Relaxed structures from a DFT study of AlCl adsorbed on Mo(110)

They can include metastable forms and reference structures, such as a clean host or a free molecule. Learned potentials proposed many of the starting structures, and made any amorphous part.

A slab (AlClMo64), relaxed in rev-vdW-DF2 with the first 32 atoms held:
66
Lattice="10.9074 0 0 -3.6358 10.2836 0 0 0 25" pbc="T T F"
Mo 0 0 6
Mo 2.727 0 6
Mo 5.454 0 6
Mo 8.181 0 6
Mo -0.909 2.571 6
Mo 1.818 2.571 6
Mo 4.545 2.571 6
Mo 7.272 2.571 6
Mo -1.818 5.142 6
Mo 0.909 5.142 6
Mo 3.636 5.142 6
Mo 6.363 5.142 6
Mo -2.727 7.713 6
Mo 0 7.713 6
Mo 2.727 7.713 6
Mo 5.454 7.713 6
Mo 0.909 1.285 8.226
Mo 3.636 1.285 8.226
Mo 6.363 1.285 8.226
Mo 9.089 1.285 8.226
Mo 0 3.856 8.226
Mo 2.727 3.856 8.226
Mo 5.454 3.856 8.226
Mo 8.181 3.856 8.226
Mo -0.909 6.427 8.226
Mo 1.818 6.427 8.226
Mo 4.545 6.427 8.226
Mo 7.272 6.427 8.226
Mo -1.818 8.998 8.226
Mo 0.909 8.998 8.226
Mo 3.636 8.998 8.226
Mo 6.363 8.998 8.226
Mo 8.19 0.014 10.441
Mo 0.899 5.128 10.441
Mo 0.004 -0.001 10.465
Mo 5.451 0.006 10.461
Mo -0.909 2.571 10.461
Mo 1.82 2.567 10.465
Mo 4.545 2.571 10.461
Mo 7.269 2.575 10.465
Mo 3.639 5.135 10.461
Mo 6.355 5.147 10.473
Mo 9.085 5.143 10.465
Mo -2.727 7.713 10.461
Mo -0.007 7.714 10.461
Mo 2.727 7.713 10.453
Mo 5.461 7.712 10.461
Mo -0.902 10.279 10.474
Mo 0.896 1.294 12.605
Mo 3.637 1.28 12.604
Mo 6.342 1.293 12.61
Mo 9.085 1.28 12.592
Mo 2.749 3.848 12.609
Mo 8.194 3.847 12.605
Mo 0.004 3.862 12.592
Mo 5.452 3.862 12.604
Mo -0.923 6.445 12.61
Mo 1.795 6.395 12.583
Mo 7.266 6.427 12.604
Mo -1.813 8.998 12.604
Mo 3.659 9.03 12.582
Mo 6.378 8.98 12.61
Mo 4.526 6.44 12.658
Mo 0.928 8.985 12.657
Al 2.726 7.713 14.659
Cl 2.724 7.713 16.771

A slab (AlClMo64), relaxed in rev-vdW-DF2 with the first 32 atoms held:
66
Lattice="10.9074 0 0 -3.6358 10.2836 0 0 0 25" pbc="T T F"
Mo 0 0 6
Mo 2.727 0 6
Mo 5.454 0 6
Mo 8.181 0 6
Mo -0.909 2.571 6
Mo 1.818 2.571 6
Mo 4.545 2.571 6
Mo 7.272 2.571 6
Mo -1.818 5.142 6
Mo 0.909 5.142 6
Mo 3.636 5.142 6
Mo 6.363 5.142 6
Mo -2.727 7.713 6
Mo 0 7.713 6
Mo 2.727 7.713 6
Mo 5.454 7.713 6
Mo 0.909 1.285 8.226
Mo 3.636 1.285 8.226
Mo 6.363 1.285 8.226
Mo 9.089 1.285 8.226
Mo 0 3.856 8.226
Mo 2.727 3.856 8.226
Mo 5.454 3.856 8.226
Mo 8.181 3.856 8.226
Mo -0.909 6.427 8.226
Mo 1.818 6.427 8.226
Mo 4.545 6.427 8.226
Mo 7.272 6.427 8.226
Mo -1.818 8.998 8.226
Mo 0.909 8.998 8.226
Mo 3.636 8.998 8.226
Mo 6.363 8.998 8.226
Mo 4.534 2.55 10.434
Mo -2.711 7.729 10.434
Mo 10.901 0.002 10.469
Mo 1.814 2.576 10.469
Mo 7.275 2.567 10.463
Mo 9.985 2.581 10.476
Mo -1.813 5.14 10.463
Mo 0.91 5.143 10.46
Mo 3.636 5.142 10.469
Mo 6.356 5.146 10.46
Mo 0.007 7.711 10.463
Mo 2.74 7.704 10.476
Mo 5.454 7.713 10.469
Mo -0.907 10.282 10.461
Mo 1.822 10.278 10.463
Mo 4.544 10.282 10.46
Mo 0.925 1.274 12.607
Mo 3.631 1.287 12.592
Mo 6.382 1.26 12.608
Mo 9.079 1.3 12.607
Mo 5.413 3.787 12.552
Mo -0.018 3.862 12.607
Mo 2.713 3.855 12.609
Mo -0.879 6.417 12.608
Mo 1.805 6.421 12.602
Mo 7.324 6.489 12.552
Mo -1.821 9.003 12.592
Mo 0.9 9.005 12.604
Mo 3.638 9.012 12.602
Mo 6.359 9.011 12.609
Mo 8.175 3.861 12.688
Mo 4.527 6.44 12.716
Al 6.302 5.185 14.566
Cl 4.583 6.4 15.399

A slab (AlClMo64), relaxed in rev-vdW-DF2 with the first 32 atoms held:
66
Lattice="10.9074 0 0 -3.6358 10.2836 0 0 0 25" pbc="T T F"
Mo 0 0 6
Mo 2.727 0 6
Mo 5.454 0 6
Mo 8.181 0 6
Mo -0.909 2.571 6
Mo 1.818 2.571 6
Mo 4.545 2.571 6
Mo 7.272 2.571 6
Mo -1.818 5.142 6
Mo 0.909 5.142 6
Mo 3.636 5.142 6
Mo 6.363 5.142 6
Mo -2.727 7.713 6
Mo 0 7.713 6
Mo 2.727 7.713 6
Mo 5.454 7.713 6
Mo 0.909 1.285 8.226
Mo 3.636 1.285 8.226
Mo 6.363 1.285 8.226
Mo 9.089 1.285 8.226
Mo 0 3.856 8.226
Mo 2.727 3.856 8.226
Mo 5.454 3.856 8.226
Mo 8.181 3.856 8.226
Mo -0.909 6.427 8.226
Mo 1.818 6.427 8.226
Mo 4.545 6.427 8.226
Mo 7.272 6.427 8.226
Mo -1.818 8.998 8.226
Mo 0.909 8.998 8.226
Mo 3.636 8.998 8.226
Mo 6.363 8.998 8.226
Mo 7.262 2.557 10.445
Mo -1.815 5.146 10.449
Mo 2.723 0.005 10.465
Mo -0.908 2.567 10.463
Mo 1.812 2.577 10.462
Mo 4.54 2.575 10.466
Mo 0.9 5.148 10.47
Mo 3.632 5.142 10.456
Mo 6.359 5.142 10.463
Mo -2.718 7.706 10.47
Mo 0.006 7.721 10.466
Mo 2.733 7.711 10.465
Mo 5.462 7.709 10.462
Mo -3.634 10.281 10.456
Mo 1.817 10.282 10.469
Mo 4.55 10.28 10.466
Mo 0.91 1.285 12.606
Mo 3.637 1.291 12.601
Mo 6.363 1.286 12.595
Mo 9.106 1.26 12.602
Mo -0.007 3.841 12.62
Mo 8.16 3.828 12.606
Mo 2.713 3.855 12.608
Mo 5.424 3.864 12.602
Mo 1.862 6.425 12.597
Mo 4.544 6.428 12.606
Mo 7.259 6.416 12.62
Mo -1.835 9.039 12.597
Mo 0.929 9.026 12.584
Mo 3.641 9.001 12.601
Mo 6.366 8.984 12.608
Mo -0.869 6.484 12.659
Al 8.974 4.977 14.67
Cl -0.702 6.727 15.319

A slab (AlClMo64), relaxed in rev-vdW-DF2 with the first 32 atoms held:
66
Lattice="10.9074 0 0 -3.6358 10.2836 0 0 0 25" pbc="T T F"
Mo 0 0 6
Mo 2.727 0 6
Mo 5.454 0 6
Mo 8.181 0 6
Mo -0.909 2.571 6
Mo 1.818 2.571 6
Mo 4.545 2.571 6
Mo 7.272 2.571 6
Mo -1.818 5.142 6
Mo 0.909 5.142 6
Mo 3.636 5.142 6
Mo 6.363 5.142 6
Mo -2.727 7.713 6
Mo 0 7.713 6
Mo 2.727 7.713 6
Mo 5.454 7.713 6
Mo 0.909 1.285 8.226
Mo 3.636 1.285 8.226
Mo 6.363 1.285 8.226
Mo 9.089 1.285 8.226
Mo 0 3.856 8.226
Mo 2.727 3.856 8.226
Mo 5.454 3.856 8.226
Mo 8.181 3.856 8.226
Mo -0.909 6.427 8.226
Mo 1.818 6.427 8.226
Mo 4.545 6.427 8.226
Mo 7.272 6.427 8.226
Mo -1.818 8.998 8.226
Mo 0.909 8.998 8.226
Mo 3.636 8.998 8.226
Mo 6.363 8.998 8.226
Mo 7.265 2.561 10.442
Mo 9.086 5.14 10.448
Mo 0.009 7.722 10.444
Mo 0.001 0.001 10.461
Mo 2.722 0.006 10.47
Mo 5.455 0.001 10.462
Mo -0.906 2.565 10.46
Mo 1.794 2.574 10.458
Mo 4.533 2.577 10.48
Mo 0.916 5.136 10.461
Mo 3.637 5.141 10.477
Mo 6.345 5.145 10.479
Mo -2.73 7.721 10.461
Mo 2.738 7.709 10.467
Mo 5.464 7.72 10.454
Mo 4.551 10.279 10.466
Mo 0.907 1.295 12.609
Mo 3.643 1.262 12.595
Mo 6.348 1.281 12.601
Mo 9.108 1.263 12.6
Mo 5.508 3.791 12.632
Mo 8.151 3.803 12.586
Mo 2.679 3.889 12.639
Mo 7.297 6.445 12.642
Mo -0.882 6.477 12.59
Mo 1.779 6.464 12.605
Mo 4.51 6.454 12.644
Mo -1.845 9.028 12.61
Mo 0.908 9.004 12.598
Mo 3.639 8.978 12.608
Mo 6.363 8.994 12.61
Mo 0.012 3.869 12.663
Cl 4.222 4.747 14.535
Al 9.08 5.144 14.562
